Relaxed crystal structures

TmBiTe3 (R3m), relaxed in HSE06+D3:
{"group": "R3m", "cell": {"a": 4.249, "c": 30.229}, "sites": [["Tm", "3a", 0, 0, 0], ["Bi", "3a", 0, 0, 0.2], ["Te", "3a", 0, 0, 0.3869], ["Te", "3a", 0, 0, 0.6055], ["Te", "3a", 0, 0, 0.8106]]}

Bi2TeO6 (Cmce), relaxed in HSE06+D3:
{"group": "Cmce", "cell": {"a": 5.327, "b": 16.431, "c": 5.335}, "sites": [["Bi", "8f", 0, 0.1725, 0.4877], ["Te", "4a", 0, 0, 0], ["O", "8e", 0.25, 0.2486, 0.25], ["O", "8e", 0.25, 0.4733, 0.25], ["O", "8f", 0, 0.1102, 0.0751]]}

Bi2WO4(TeO3)2 (C2/c), relaxed in HSE06+D3:
{"group": "C2/c", "cell": {"a": 12.384, "b": 5.587, "c": 12.173, "beta": 91.38}, "sites": [["Bi", "8f", 0.0914, 0.2426, 0.0458], ["W", "4e", 0, 0.8186, 0.25], ["Te", "8f", 0.1928, 0.2696, 0.3593], ["O", "8f", 0.0019, 0.0933, 0.9004], ["O", "8f", 0.0753, 0.3955, 0.4373], ["O", "8f", 0.1102, 0.3782, 0.7415], ["O", "8f", 0.1158, 0.1124, 0.246], ["O", "8f", 0.2184, 0.0032, 0.4515]]}

SmBiTe3 (R3m), relaxed in HSE06+D3:
{"group": "R3m", "cell": {"a": 4.314, "c": 30.468}, "sites": [["Sm", "3a", 0, 0, 0], ["Bi", "3a", 0, 0, 0.1993], ["Te", "3a", 0, 0, 0.3891], ["Te", "3a", 0, 0, 0.6027], ["Te", "3a", 0, 0, 0.8113]]}

TlBiTe2 (R-3m), relaxed in HSE06+D3:
{"group": "R-3m", "cell": {"a": 4.447, "c": 23.053}, "sites": [["Tl", "3a", 0, 0, 0], ["Bi", "3b", 0, 0, 0.5], ["Te", "6c", 0, 0, 0.2426]]}

NaBiTe2 (R-3m), relaxed in HSE06+D3:
{"group": "R-3m", "cell": {"a": 4.368, "c": 21.904}, "sites": [["Na", "3a", 0, 0, 0], ["Bi", "3b", 0, 0, 0.5], ["Te", "6c", 0, 0, 0.2487]]}

K3BiTe3 (P213), relaxed in HSE06+D3:
{"group": "P2_13", "cell": {"a": 9.999}, "sites": [["K", "4a", 0.0697, 0.0697, 0.0697], ["K", "4a", 0.3201, 0.3201, 0.3201], ["K", "4a", 0.8334, 0.8334, 0.8334], ["Bi", "4a", 0.545, 0.545, 0.545], ["Te", "12b", 0.0037, 0.7275, 0.126]]}
